Relaxed structures: P21/c Ba3As14(010) on I-42d CuGaSe2(110)

2 cells of Ba3As14(010) on 3 of CuGaSe2(110), with [100] along [1-11]; the film is strained by −1.2% and −4.2% in the plane and +2.6% along its normal. The learned potential PET-MAD placed the film on the substrate, for up to three pairs of terminations. DFT then relaxed up to 6 Å on each side of the interface, with the rest of the substrate held and the rest of the film rigid, and the same atoms of each slab alone.

The interface (112 As, 24 Ba, 36 Cu, 36 Ga and 72 Se atoms), relaxed in r2SCAN+rVV10:
280
Lattice="6.7912 0 0 0.2424 19.2926 0 0 0 67.2" pbc="T T F"
Se 3.39 2.473 7.446
Se 1.207 8.904 7.446
Se 5.816 15.335 7.446
Se 5.645 5.7 7.787
Se 3.462 12.131 7.787
Se 1.279 18.562 7.787
Ga 3.076 0.388 8.366
Cu 5.298 3.41 8.391
Ga 0.893 6.819 8.366
Cu 3.115 9.841 8.391
Ga 5.502 13.249 8.366
Cu 0.932 16.271 8.391
Cu 2.5 3.028 9.587
Cu 0.317 9.459 9.587
Cu 4.925 15.889 9.587
Ga 6.724 0.004 9.785
Se 0.097 2.422 9.8
Se 2.306 5.522 9.796
Ga 4.541 6.434 9.785
Se 4.706 8.853 9.8
Se 6.915 11.953 9.796
Ga 2.358 12.865 9.785
Se 2.523 15.284 9.8
Se 4.732 18.384 9.796
Se 3.437 2.401 11.731
Cu 1.205 6.423 11.741
Se 1.254 8.832 11.731
Cu 5.814 12.854 11.741
Se 5.863 15.263 11.731
Cu 3.631 19.285 11.741
Ga 5.724 3.226 11.755
Se 5.72 5.647 11.775
Ga 3.541 9.657 11.755
Se 3.537 12.078 11.775
Ga 1.358 16.087 11.755
Se 1.354 18.509 11.775
Cu 0 0 13.734
Se 6.813 2.399 13.749
Ga 2.304 3.215 13.734
Se 2.343 5.639 13.719
Cu 4.608 6.431 13.734
Se 4.63 8.83 13.749
Ga 0.121 9.646 13.734
Se 0.16 12.07 13.719
Cu 2.425 12.862 13.734
Se 2.447 15.261 13.749
Ga 4.729 16.077 13.734
Se 4.769 18.501 13.719
Ga 3.396 0 15.712
Se 3.435 2.424 15.727
Cu 5.7 3.215 15.712
Se 5.721 5.615 15.697
Ga 1.213 6.431 15.712
Se 1.252 8.855 15.727
Cu 3.517 9.646 15.712
Se 3.538 12.045 15.697
Ga 5.821 12.862 15.712
Se 5.86 15.286 15.727
Cu 1.334 16.077 15.712
Se 1.355 18.476 15.697
Ga 0 0 17.69
Se 0.039 2.424 17.674
Cu 2.304 3.215 17.69
Se 2.326 5.615 17.705
Ga 4.608 6.431 17.69
Se 4.647 8.855 17.674
Cu 0.121 9.646 17.69
Se 6.934 12.045 17.705
Ga 2.425 12.862 17.69
Se 2.465 15.286 17.674
Cu 4.729 16.077 17.69
Se 4.751 18.476 17.705
Cu 3.396 0 19.668
Se 3.417 2.399 19.652
Ga 5.7 3.215 19.668
Se 5.739 5.639 19.683
Cu 1.213 6.431 19.668
Se 1.234 8.83 19.652
Ga 3.517 9.646 19.668
Se 3.556 12.07 19.683
Cu 5.821 12.862 19.668
Se 5.842 15.261 19.652
Ga 1.334 16.077 19.668
Se 1.373 18.501 19.683
Cu 0 0 21.646
Ga 2.304 3.215 21.646
Se 2.343 5.639 21.63
Cu 4.608 6.431 21.646
Ga 0.121 9.646 21.646
Se 0.16 12.07 21.63
Cu 2.425 12.862 21.646
Ga 4.729 16.077 21.646
Se 4.769 18.501 21.63
Se 6.813 2.399 21.661
Se 4.63 8.83 21.661
Se 2.447 15.261 21.661
Ga 3.396 0 23.623
Se 3.435 2.424 23.639
Cu 5.7 3.215 23.623
Se 5.721 5.615 23.608
Ga 1.213 6.431 23.623
Se 1.252 8.855 23.639
Cu 3.517 9.646 23.623
Se 3.538 12.045 23.608
Ga 5.821 12.862 23.623
Se 5.86 15.286 23.639
Cu 1.334 16.077 23.623
Se 1.355 18.476 23.608
Se 0.075 2.401 25.54
Se 2.354 5.67 25.65
Ga 4.641 6.484 25.575
Se 4.614 8.882 25.608
Se 0.152 12.014 25.613
Ga 2.416 12.883 25.573
Se 2.468 15.306 25.587
Cu 4.731 16.061 25.582
Se 4.751 18.445 25.578
Ga 0.255 19.244 25.646
Cu 2.311 3.27 25.652
Cu 0.142 9.582 25.693
Se 3.54 2.168 27.382
Ga 5.67 3.264 27.46
Se 5.816 5.669 27.524
Se 3.601 12.029 27.492
Se 5.877 15.306 27.519
Ga 3.39 9.61 27.593
Cu 5.894 12.914 27.57
Ga 1.382 16.037 27.643
Cu 3.596 19.026 27.551
Se 1.281 18.481 27.721
Se 1.118 8.742 27.755
Cu 1.387 6.222 27.864
Ga 2.058 3.592 28.497
Cu 1.975 12.919 28.898
Se 0.11 2.499 29.394
Cu 4.795 6.615 29.486
Se 2.659 15.117 29.53
Ga 4.865 16.366 29.462
Cu 6.492 0.056 29.616
Ga 6.648 9.84 29.603
Se 4.394 8.983 29.654
Se 6.715 12.226 29.689
Se 4.453 18.663 29.689
Se 2.674 5.424 29.768
As 6.29 6.082 31.237
As 6.357 15.732 31.349
As 1.519 17.228 31.777
As 1.475 7.395 31.865
As 0.271 0.114 32.002
As 0.528 9.625 32.031
Ba 1.434 13.325 32.309
Ba 1.158 3.662 32.382
As 4.757 6.752 32.916
As 4.784 16.482 32.969
As 5.34 9.109 33.313
As 5.467 18.808 33.414
As 1.637 16.289 34.065
As 1.55 6.639 34.17
As 4.975 3.357 34.748
As 5.098 13.002 34.739
Ba 2.183 0.098 34.832
As 6.154 7.336 34.878
Ba 2.359 9.752 34.865
As 6.276 16.95 34.886
As 2.715 3.351 35.565
As 2.836 12.999 35.557
As 6.084 1.486 35.885
As 6.204 11.122 35.87
As 6.368 3.826 36.782
As 6.486 13.461 36.776
Ba 3.629 6.274 36.926
Ba 3.733 15.917 36.909
As 4.5 0.414 37.318
As 4.621 10.06 37.318
As 3.099 2.345 37.78
As 1.498 8.635 37.844
As 3.22 11.992 37.78
As 1.62 18.281 37.844
As 4.824 3.798 38.633
As 4.946 13.444 38.633
As 6.561 7.177 38.689
As 6.683 16.823 38.689
As 1.165 5.238 39.145
As 1.287 14.884 39.145
Ba 0.225 1.48 39.573
Ba 0.346 11.126 39.573
As 3.041 8.573 39.71
As 3.162 18.219 39.71
As 2.734 6.258 40.619
As 2.855 15.904 40.619
As 6.161 8.215 40.878
As 6.282 17.862 40.878
Ba 5.726 5.083 41.748
As 1.613 8.142 41.741
Ba 5.847 14.73 41.748
As 1.734 17.788 41.741
As 3.064 2.018 41.751
As 3.185 11.665 41.751
As 5.303 1.944 42.622
As 5.424 11.591 42.622
As 1.936 3.896 42.873
As 2.057 13.543 42.873
As 1.626 1.589 43.789
As 1.747 11.235 43.789
Ba 4.438 8.681 43.925
Ba 4.559 18.328 43.925
As 3.494 4.928 44.34
As 3.615 14.575 44.34
As 4.901 3 44.801
As 5.022 12.646 44.801
As 6.631 6.359 44.853
As 6.753 16.005 44.853
As 3.174 1.546 45.654
As 1.561 7.822 45.702
As 3.295 11.193 45.654
As 1.683 17.468 45.702
As 0.037 0.105 46.167
As 0.158 9.751 46.167
Ba 0.982 3.861 46.588
Ba 1.103 13.508 46.588
As 5.084 6.408 46.72
As 5.206 16.055 46.72
As 5.392 8.718 47.636
As 5.513 18.364 47.636
As 1.97 6.775 47.884
As 2.091 16.422 47.884
Ba 2.272 0.265 48.759
As 4.948 3.333 48.777
As 6.522 6.836 48.755
Ba 2.394 9.911 48.759
As 5.069 12.979 48.777
As 6.644 16.483 48.755
As 2.703 3.398 49.636
As 2.824 13.044 49.636
As 6.069 1.437 49.886
As 6.19 11.084 49.886
As 6.373 3.745 50.815
As 6.494 13.392 50.815
Ba 3.686 6.306 50.942
Ba 3.807 15.953 50.942
As 4.5 0.414 51.358
As 4.621 10.06 51.358
As 3.099 2.345 51.82
As 3.22 11.992 51.82
As 1.498 8.635 51.884
As 1.62 18.281 51.884
As 4.824 3.798 52.674
As 6.561 7.177 52.73
As 4.946 13.444 52.674
As 6.683 16.823 52.73
As 1.165 5.238 53.185
As 1.287 14.884 53.185
Ba 0.225 1.48 53.613
Ba 0.346 11.126 53.613
As 3.032 8.609 53.747
As 3.153 18.255 53.747
As 2.761 6.261 54.629
As 2.882 15.908 54.629
As 6.133 8.224 54.911
As 6.254 17.871 54.911
Ba 5.76 5.014 55.644
Ba 5.881 14.66 55.644
As 1.571 8.146 55.736
As 1.693 17.792 55.736
As 2.971 2.186 55.928
As 3.093 11.832 55.928
As 5.265 1.978 56.621
As 5.386 11.625 56.621
As 2.04 4.104 57.205
As 2.161 13.75 57.205
Ba 4.117 8.839 57.708
Ba 4.238 18.485 57.708
As 1.742 1.86 58.181
As 1.863 11.506 58.181
As 3.854 5.101 58.37
As 3.976 14.747 58.37
As 5.133 3.075 58.826
As 5.255 12.721 58.826
As 3.437 1.635 59.794
As 3.558 11.281 59.794

The strained slab of P21/c Ba3As14(010) alone (112 As and 24 Ba atoms), relaxed in r2SCAN+rVV10:
136
Lattice="6.7912 0 0 0.2424 19.2926 0 0 0 43.2" pbc="T T F"
As 0.116 6.499 7.041
As 0.238 16.145 7.041
As 1.828 7.911 7.993
As 1.95 17.557 7.993
As 0.405 0.278 8.418
As 0.525 9.924 8.418
As 5.224 6.693 8.681
As 5.346 16.34 8.681
Ba 0.66 4.03 9.107
Ba 0.782 13.675 9.107
As 5.547 8.935 9.652
As 5.669 18.582 9.65
As 1.979 6.781 10.213
As 2.101 16.427 10.213
As 6.486 7.004 10.936
As 6.607 16.65 10.935
Ba 2.317 0.185 11.126
As 4.906 3.319 11.131
Ba 2.438 9.831 11.126
As 5.028 12.965 11.13
As 2.675 3.418 11.964
As 2.797 13.063 11.964
As 6.072 1.433 12.193
As 6.193 11.08 12.193
As 6.371 3.769 13.121
As 6.492 13.415 13.12
Ba 3.722 6.342 13.213
Ba 3.843 15.988 13.212
As 4.514 0.405 13.661
As 4.635 10.051 13.661
As 3.114 2.336 14.123
As 3.235 11.983 14.123
As 1.513 8.626 14.187
As 1.634 18.272 14.187
As 4.839 3.789 14.977
As 6.576 7.168 15.033
As 4.96 13.435 14.977
As 6.697 16.814 15.033
As 1.18 5.229 15.489
As 1.301 14.875 15.489
Ba 0.239 1.471 15.916
Ba 0.36 11.117 15.916
As 3.055 8.564 16.053
As 3.177 18.21 16.053
As 2.748 6.249 16.962
As 2.87 15.895 16.962
As 6.175 8.206 17.222
As 6.297 17.853 17.222
As 3.078 2.01 18.094
Ba 5.74 5.075 18.091
As 1.627 8.133 18.085
As 3.199 11.656 18.094
Ba 5.861 14.721 18.091
As 1.748 17.779 18.085
As 5.317 1.936 18.965
As 5.438 11.582 18.965
As 1.95 3.888 19.216
As 2.071 13.534 19.216
As 1.64 1.58 20.132
As 1.761 11.226 20.132
Ba 4.452 8.672 20.269
Ba 4.574 18.319 20.269
As 3.508 4.919 20.684
As 3.63 14.566 20.684
As 4.915 2.991 21.145
As 5.036 12.638 21.145
As 6.646 6.35 21.197
As 6.767 15.996 21.197
As 3.188 1.537 21.997
As 1.576 7.813 22.045
As 3.309 11.184 21.997
As 1.697 17.459 22.045
As 0.051 0.096 22.51
As 0.172 9.742 22.51
Ba 0.996 3.853 22.932
Ba 1.117 13.499 22.932
As 5.099 6.399 23.063
As 5.22 16.046 23.063
As 5.406 8.709 23.98
As 5.527 18.356 23.98
As 1.984 6.767 24.227
As 2.106 16.413 24.227
Ba 2.287 0.256 25.102
As 4.962 3.324 25.12
As 6.537 6.827 25.098
Ba 2.408 9.902 25.102
As 5.083 12.97 25.12
As 6.658 16.474 25.098
As 2.717 3.389 25.98
As 2.839 13.035 25.98
As 6.083 1.428 26.23
As 6.205 11.075 26.23
As 6.387 3.736 27.158
As 6.508 13.383 27.158
Ba 3.7 6.298 27.285
Ba 3.821 15.944 27.285
As 4.514 0.405 27.701
As 4.635 10.051 27.701
As 3.114 2.336 28.163
As 1.513 8.626 28.227
As 3.235 11.983 28.163
As 1.634 18.272 28.227
As 4.839 3.789 29.017
As 4.96 13.435 29.017
As 6.576 7.168 29.073
As 6.697 16.814 29.073
As 1.18 5.229 29.529
As 1.301 14.875 29.529
Ba 0.239 1.471 29.956
Ba 0.36 11.117 29.956
As 3.046 8.6 30.091
As 3.167 18.247 30.091
As 2.775 6.252 30.972
As 2.897 15.899 30.972
As 6.147 8.216 31.254
As 6.269 17.862 31.254
Ba 5.775 5.005 31.988
Ba 5.896 14.651 31.988
As 1.586 8.137 32.079
As 1.707 17.784 32.079
As 2.986 2.177 32.271
As 3.107 11.823 32.271
As 5.279 1.969 32.965
As 5.401 11.616 32.965
As 2.054 4.095 33.548
As 2.175 13.741 33.548
Ba 4.131 8.83 34.052
Ba 4.252 18.476 34.052
As 1.756 1.851 34.525
As 1.877 11.497 34.525
As 3.869 5.092 34.714
As 3.99 14.738 34.714
As 5.148 3.066 35.169
As 5.269 12.712 35.169
As 3.451 1.626 36.138
As 3.572 11.272 36.138
